Relaxed surfaces of HfBH (Cmcm)

Miller indices refer to the conventional cell with roughly a = 3.3 Å, b = 10.9 Å, c = 3.1 Å. A slab's termination, or an adsorbate's site, needn't be the most stable one. Unless it was free, the lattice is the bulk crystal's, which may come from another functional.

A (131) slab (12 B, 12 H and 12 Hf atoms), relaxed in r2SCAN:
36
Lattice="4.5402 0 0 0.928 6.4713 0 0 0 25.2001" pbc="T T F"
Hf 4.149 2.045 7.625
B 3.023 4.097 7.625
H 0.776 0.324 7.66
H 3.132 0.307 7.658
B 1.902 2.936 8.072
Hf 5.198 5.022 8.083
Hf 2.015 0.798 9.364
B 0.827 2.967 9.454
H 1.85 5.537 9.691
H 4.163 5.581 9.708
B 4.268 1.708 9.969
Hf 3.075 3.839 10.03
B 3.214 1.73 11.353
Hf 5.348 6.092 11.367
H 4.288 4.337 11.643
H 1.996 4.388 11.673
B 2.142 0.49 11.9
Hf 0.947 2.61 11.907
B 1.094 0.552 13.3
Hf 3.217 4.903 13.293
H 2.168 3.125 13.527
H 4.416 3.176 13.557
Hf 3.356 1.421 13.833
B 0.95 5.783 13.847
Hf 1.089 3.674 15.17
B 4.436 5.805 15.231
H 4.542 1.932 15.492
H 2.314 1.976 15.509
B 3.337 4.546 15.746
Hf 1.221 0.244 15.837
Hf 3.506 2.491 17.117
B 2.262 4.577 17.128
H 2.46 0.717 17.54
H 4.644 0.735 17.542
B 1.141 3.416 17.575
Hf 4.556 5.469 17.575

A (130) slab (10 B, 10 H and 10 Hf atoms), relaxed in r2SCAN:
30
Lattice="3.1113 0 0 0 7.4112 0 0 0 26.092" pbc="T T F"
H 0.778 1.333 7.373
B 0.778 5.791 7.926
Hf 0.778 3.361 8.046
B 2.333 5.176 7.971
Hf 2.333 0.226 8.348
H 2.333 2.288 8.756
H 0.778 3.547 9.987
B 0.778 0.635 10.293
Hf 0.778 5.598 10.367
B 2.333 0.03 10.771
Hf 2.333 2.481 10.875
H 2.333 4.568 11.238
H 0.778 5.728 12.432
Hf 0.778 0.391 12.741
B 0.778 2.839 12.794
B 2.333 2.254 13.298
Hf 2.333 4.702 13.351
H 2.333 6.777 13.66
H 0.778 0.525 14.854
Hf 0.778 2.612 15.217
B 0.778 5.063 15.321
Hf 2.333 6.906 15.725
B 2.333 4.458 15.799
H 2.333 1.546 16.105
H 0.778 2.806 17.336
Hf 0.778 4.867 17.744
Hf 2.333 1.733 18.046
B 0.778 7.328 18.121
B 2.333 6.714 18.166
H 2.333 3.761 18.719

A (010) slab (6 B, 6 H and 6 Hf atoms), relaxed in r2SCAN:
18
Lattice="3.1113 0 0 0 3.3065 0 0 0 31.5742" pbc="T T F"
H 2.333 0 7.607
Hf 0.778 0 8.908
B 2.333 1.653 9.908
B 0.778 1.653 10.692
Hf 2.333 0 11.705
H 2.333 1.653 13.018
H 0.778 0 13.068
Hf 0.778 1.653 14.365
B 2.333 0 15.403
B 0.778 0 16.171
Hf 2.333 1.653 17.209
H 2.333 0 18.507
H 0.778 1.653 18.556
Hf 0.778 0 19.87
B 2.333 1.653 20.882
B 0.778 1.653 21.666
Hf 2.333 0 22.666
H 0.778 0 23.967

A (021) slab (10 B, 10 H and 10 Hf atoms), relaxed in r2SCAN:
30
Lattice="3.3065 0 0 1.6533 6.325 0 0 0 27.5692" pbc="T T F"
H 3.307 1.355 7.517
B 3.306 4.237 7.647
Hf 1.654 2.555 8.273
Hf 1.653 5.717 8.372
H 1.653 0.567 8.922
B 3.306 4.052 9.306
B 3.306 2.572 10.198
H 1.653 6.078 10.381
Hf 1.653 0.893 11.028
Hf 1.653 4.143 11.131
H 3.306 5.283 11.753
B 3.306 2.451 11.939
B 3.306 1.019 12.912
H 1.653 4.538 13.134
Hf 1.653 2.582 13.806
Hf 3.307 5.68 13.764
H 3.307 3.724 14.435
B 3.307 0.917 14.657
B 1.653 5.811 15.63
H 1.654 2.979 15.816
Hf 3.307 4.119 16.438
Hf 1.653 1.043 16.541
H 3.307 2.184 17.188
B 1.654 5.69 17.371
B 1.654 4.21 18.263
H 1.653 1.37 18.647
Hf 3.307 2.545 19.198
Hf 3.306 5.707 19.296
B 1.654 4.025 19.923
H 3.306 0.582 20.052

A (261) slab (18 B, 18 H and 18 Hf atoms), relaxed in r2SCAN:
54
Lattice="7.0465 0 0 -2.3274 7.0363 0 0 0 24.7456" pbc="T T F"
H -0.66 6.107 7.354
B 2.232 2.9 7.845
Hf 2.95 0.688 7.875
B 0.896 1.961 7.922
H 1.547 5.874 8.028
Hf 0.27 4.285 8.062
B -0.654 2.112 8.544
H 3.722 5.308 8.566
Hf 4.317 3.352 8.938
Hf -2.06 6.825 8.906
B 5.136 1.052 8.978
H -1.269 4.853 9.207
H 0.887 4.368 9.87
B 3.79 1.199 10.048
Hf 2.29 5.924 9.991
B 2.41 0.128 10.115
Hf 1.678 2.456 10.23
H 3.043 3.99 10.398
H 5.149 3.475 10.891
B 1.028 0.292 11.154
Hf 5.929 1.547 11.231
Hf -0.516 4.999 11.222
B 4.389 6.268 11.274
H 0.249 3.068 11.542
H 2.428 2.575 12.115
Hf 3.791 4.122 12.341
B 3.01 6.43 12.327
Hf 3.191 0.629 12.405
B 1.645 5.357 12.418
H 4.554 2.176 12.631
H -0.313 1.683 13.203
Hf 1.054 3.204 13.514
B 0.266 5.519 13.471
Hf -1.876 6.788 13.523
B -1.092 4.459 13.591
H 1.833 1.276 13.855
H 3.939 0.761 14.347
Hf 5.304 2.295 14.516
B 4.572 4.623 14.631
B 3.192 3.552 14.697
Hf 2.365 5.863 14.755
H 6.095 0.382 14.876
H -1.122 6.934 15.539
Hf 2.665 1.398 15.807
B 1.846 3.699 15.767
Hf -0.332 4.962 15.839
B 0.589 2.639 16.202
H 0.933 6.479 16.18
Hf 6.712 0.466 16.684
H 3.108 5.914 16.717
B 6.086 2.79 16.823
B 4.75 1.851 16.9
Hf 4.032 4.063 16.871
H -1.732 5.68 17.392

A (121) slab (20 B, 20 H and 20 Hf atoms), relaxed in r2SCAN:
60
Lattice="4.5402 0 0 -0.276 11.9097 0 0 0 25.5125" pbc="T T F"
Hf 2.957 8.27 7.623
H 1.949 6.577 7.916
H 4.085 6.594 7.907
B 0.727 9.138 7.957
B 0.89 3.971 8.349
Hf 3.068 4.95 8.638
Hf 2.02 1.941 8.668
H 0.994 0.244 9.004
H 3.202 0.255 8.986
B 4.31 2.898 8.978
B 4.18 9.441 9.211
Hf 0.823 7.298 9.53
Hf 1.851 10.458 9.563
B 3.076 8.322 9.963
H 2.045 5.728 10.172
H 4.251 5.684 10.155
B 3.24 3.139 10.336
Hf 4.426 0.99 10.592
Hf 0.943 4.083 10.768
B 2.139 1.978 11.034
H 0.804 11.237 11.128
H 3.078 11.207 11.115
B 1.999 8.602 11.29
Hf 3.223 6.494 11.725
Hf 4.276 9.548 11.682
B 0.951 7.459 12.08
H 2.166 4.827 12.294
H 4.409 4.884 12.311
B 1.095 2.22 12.41
Hf 2.287 0.121 12.693
Hf 3.357 3.167 12.82
B 0.009 1.067 13.102
H 0.959 10.314 13.201
H 3.203 10.37 13.219
B -0.123 7.739 13.433
Hf 1.092 5.649 13.83
Hf 2.145 8.703 13.787
B 3.369 6.595 14.222
H 0.024 3.961 14.384
H 2.291 3.991 14.398
B 3.505 1.31 14.479
Hf -0.115 11.114 14.744
Hf 1.218 2.298 14.92
B 2.404 0.148 15.177
H 3.323 9.469 15.341
H 1.117 9.514 15.358
B 2.292 6.876 15.549
Hf 3.517 4.739 15.949
Hf 0.005 7.9 15.983
B 1.188 5.756 16.302
B 1.334 0.39 16.534
H 0.11 3.044 16.508
H 2.442 3.033 16.526
Hf 3.625 1.347 16.845
Hf 2.3 10.248 16.874
B -0.062 11.226 17.164
B 0.101 6.059 17.555
H 1.284 8.604 17.606
H 3.42 8.62 17.596
Hf 2.411 6.927 17.889

A (152) slab (18 B, 18 H and 18 Hf atoms), relaxed in r2SCAN:
54
Lattice="6.5375 0 0 0.1917 7.3059 0 0 0 25.0533" pbc="T T F"
H 1.261 0.885 7.347
B 4.096 0.304 7.701
Hf 2.861 2.322 7.713
H 0.991 3.085 7.942
Hf 5.907 1.698 8.044
B 4.661 3.705 8.12
H 0.662 5.37 8.556
B 3.379 4.5 8.791
Hf 2.202 6.764 8.758
Hf 5.281 5.983 9.076
H 0.088 0.149 9.182
B 3.933 0.89 9.286
H 6.322 2.33 9.886
Hf 1.284 3.802 9.884
B 2.502 1.601 9.968
Hf 4.447 3.031 10.425
H 5.96 4.493 10.445
B 3.236 5.217 10.359
H 5.656 6.63 11.009
B 1.842 5.939 11.108
Hf 0.446 0.803 11.159
Hf 3.579 0.053 11.524
B 2.36 2.261 11.561
H 5.107 1.499 11.653
B 0.986 2.961 12.322
H 4.81 3.713 12.288
Hf 6.339 5.148 12.337
Hf 2.909 4.399 12.716
B 1.724 6.586 12.731
H 4.438 5.833 12.765
H 3.949 0.741 13.4
Hf 5.477 2.188 13.53
B 0.35 7.286 13.492
Hf 2.072 1.438 13.894
B 0.868 3.608 13.945
H 3.591 2.917 14.045
H 3.288 5.054 14.608
Hf 4.801 6.515 14.628
B 6.012 4.329 14.694
B 6.554 0.64 15.085
Hf 1.426 5.745 15.17
H 2.926 7.217 15.168
B 5.123 1.351 15.767
H 2.431 2.091 15.871
Hf 3.966 3.564 15.977
Hf 0.508 2.783 16.295
B 5.869 5.047 16.262
H 2.048 4.177 16.497
B 4.587 5.841 16.934
Hf 3.15 0.542 17.009
H 1.72 6.462 17.112
Hf 6.386 7.225 17.34
B 4.96 1.937 17.352
H 1.258 1.355 17.707

A (150) slab (12 B, 12 H and 12 Hf atoms), relaxed in r2SCAN:
36
Lattice="3.1113 0 0 0 9.9327 0 0 0 26.9604" pbc="T T F"
H 0.778 4.999 7.433
Hf 2.333 4.403 8.593
B 0.778 2.537 8.705
B 2.333 1.983 8.869
H 0.778 8.143 9.188
Hf 0.778 0.27 9.424
B 0.778 5.441 10.305
Hf 2.333 7.363 10.407
H 2.333 9.411 10.376
B 2.333 4.958 10.963
Hf 0.778 3.096 11.059
H 0.778 1.003 11.237
H 2.333 2.302 12.176
B 0.778 8.183 12.181
Hf 2.333 0.2 12.361
Hf 0.778 5.787 12.758
B 2.333 7.737 12.807
H 0.778 3.704 13.045
H 2.333 5.023 13.916
B 0.778 0.99 14.153
Hf 2.333 2.94 14.203
Hf 0.778 8.527 14.6
B 2.333 0.544 14.779
H 0.778 6.426 14.784
H 2.333 7.724 15.723
Hf 2.333 5.632 15.901
B 0.778 3.77 15.998
Hf 0.778 1.365 16.553
H 0.778 9.249 16.585
B 2.333 3.287 16.656
Hf 2.333 8.457 17.536
H 2.333 0.585 17.772
B 0.778 6.744 18.091
B 2.333 6.19 18.255
Hf 0.778 4.324 18.367
H 2.333 3.728 19.528

A (111) slab (10 B, 10 H and 10 Hf atoms), relaxed in r2SCAN:
30
Lattice="4.5402 0 0 -1.204 5.6222 0 0 0 25.5609" pbc="T T F"
Hf -0.385 3.51 7.637
B 1.926 4.45 7.798
H 0.766 1.947 8.252
H 3.143 1.919 8.262
B 0.842 4.972 8.977
Hf 4.258 0.409 9.139
Hf 2.021 2.939 9.7
B -0.259 4.012 9.924
H 0.937 1.406 10.546
H 3.228 1.446 10.556
B 3.206 4.527 11.181
Hf 0.941 5.532 11.398
Hf -0.107 2.515 11.953
B 2.155 3.54 12.143
H 1.08 1.012 12.785
H 3.36 0.958 12.776
B 1.081 4.052 13.418
Hf 3.343 5.076 13.608
Hf 2.295 2.06 14.163
B 0.03 3.064 14.38
H 1.212 0.524 15.005
H 3.503 0.564 15.014
B 3.495 3.58 15.637
Hf 1.215 4.652 15.861
Hf 0.182 1.56 16.422
B 2.394 2.62 16.584
H 3.674 0.022 17.309
H 1.297 0.051 17.299
B 1.31 3.142 17.763
Hf 3.621 4.081 17.924

A (110) slab (10 B, 10 H and 10 Hf atoms), relaxed in r2SCAN with the first 13 atoms held:
30
Lattice="3.1113 0 0 0 5.7497 0 0 0 30.1614" pbc="T T F"
Hf 2.333 3.265 11.952
Hf 0.778 0.539 12.77
H 2.333 4.988 13.161
B 0.778 2.746 13.834
B 2.333 2.008 14.056
H 0.778 5.515 14.729
Hf 2.333 4.215 15.119
Hf 0.778 1.489 15.937
H 2.333 0.19 16.328
B 0.778 3.697 17.001
B 2.333 2.958 17.222
H 0.778 0.716 17.896
Hf 2.333 5.166 18.286
B 0.778 0.816 7.54
B 2.333 0.346 7.639
H 0.778 3.592 8.363
Hf 2.333 2.363 8.829
Hf 0.778 5.329 9.555
H 2.333 4.068 9.963
B 0.778 1.785 10.653
B 2.333 1.046 10.858
H 0.778 4.573 11.539
Hf 0.778 2.451 19.1
H 2.333 1.113 19.536
B 0.778 4.669 20.169
B 2.333 3.92 20.39
H 0.778 1.708 21.131
Hf 2.333 0.37 21.451
Hf 0.778 3.441 22.196
H 2.333 2.11 22.811

A (120) slab (16 B, 16 H and 16 Hf atoms), relaxed in r2SCAN with the first 18 atoms held:
48
Lattice="3.1113 0 0 0 12.8467 0 0 0 26.5515" pbc="T T F"
Hf 2.333 11.899 11.218
Hf 0.778 2.184 11.266
B 0.778 4.586 11.752
H 0.778 7.49 11.937
H 2.333 1.021 11.964
B 2.333 3.925 12.149
Hf 2.333 6.326 12.636
Hf 0.778 9.459 12.683
B 0.778 11.86 13.17
H 0.778 1.918 13.354
H 2.333 8.295 13.382
B 2.333 11.199 13.567
Hf 2.333 0.754 14.053
Hf 0.778 3.886 14.101
B 0.778 6.288 14.587
H 2.333 2.723 14.799
H 0.778 9.192 14.772
B 2.333 5.627 14.984
H 0.778 11.527 7.522
B 0.778 8.56 7.618
B 2.333 8.014 7.914
Hf 2.333 10.291 8.295
Hf 0.778 0.483 8.591
B 2.333 2.263 8.88
B 0.778 2.856 8.953
H 0.778 5.694 9.072
H 2.333 12.165 9.151
Hf 2.333 4.579 9.788
Hf 0.778 7.674 9.785
B 0.778 10.161 10.301
H 0.778 0.252 10.534
H 2.333 6.55 10.521
B 2.333 9.505 10.665
Hf 2.333 8.02 15.416
Hf 0.778 11.184 15.488
B 0.778 0.734 16.004
H 2.333 9.965 16.192
H 0.778 3.657 16.27
B 2.333 0.063 16.395
Hf 2.333 2.46 16.872
Hf 0.778 5.645 16.965
H 0.778 10.987 17.584
H 2.333 4.427 17.733
B 2.333 7.395 17.754
B 0.778 7.996 17.821
Hf 2.333 9.79 18.14
Hf 0.778 0.042 18.264
H 2.333 11.714 19.181

A (121) slab (20 B, 20 H and 20 Hf atoms), relaxed in r2SCAN:
60
Lattice="4.5402 0 0 -0.276 11.9097 0 0 0 25.4976" pbc="T T F"
H 4.16 7.491 7.53
B 2.929 4.816 7.761
Hf 4.098 2.785 8.113
Hf 0.524 5.757 8.075
H 0.747 1.1 8.423
H 3.104 1.074 8.447
B 1.852 3.72 8.428
B 1.855 10.29 8.815
Hf 3.023 8.259 9.023
Hf 4.002 11.293 9.116
B 0.728 9.261 9.462
H 1.849 6.63 9.555
H 4.149 6.604 9.63
B 0.784 3.99 9.774
Hf 1.984 1.833 10.032
Hf 3.036 4.943 10.196
B 4.232 2.829 10.485
H 0.911 0.165 10.62
H 3.226 0.21 10.627
B 4.172 9.484 10.787
Hf 0.84 7.377 11.155
Hf 1.894 10.444 11.234
B 3.095 8.341 11.532
H 4.287 5.696 11.704
H 1.991 5.753 11.738
B 3.193 3.073 11.848
Hf 4.398 0.985 12.182
Hf 0.925 4.021 12.25
B 2.115 1.932 12.582
H 3.103 11.194 12.748
H 0.786 11.251 12.749
B 2.049 8.604 12.915
Hf 3.239 6.515 13.247
Hf 4.306 9.55 13.315
B 0.972 7.463 13.65
H 2.173 4.783 13.76
H 4.417 4.84 13.794
B 1.069 2.194 13.965
Hf 2.271 0.092 14.264
Hf 3.324 3.159 14.342
B -0.008 1.051 14.71
H 0.939 10.326 14.871
H 3.254 10.371 14.878
B -0.068 7.707 15.012
Hf 1.128 5.593 15.302
Hf 2.18 8.703 15.466
B 3.38 6.546 15.724
H 0.015 3.932 15.868
H 2.315 3.906 15.942
B 3.436 1.275 16.035
Hf -0.114 11.152 16.381
Hf 1.141 2.276 16.475
B 2.309 0.246 16.683
B 2.312 6.816 17.07
H 3.417 9.436 17.075
H 1.06 9.462 17.05
Hf 3.64 4.779 17.422
Hf 0.066 7.751 17.385
B 1.235 5.72 17.737
H 0.004 3.045 17.968
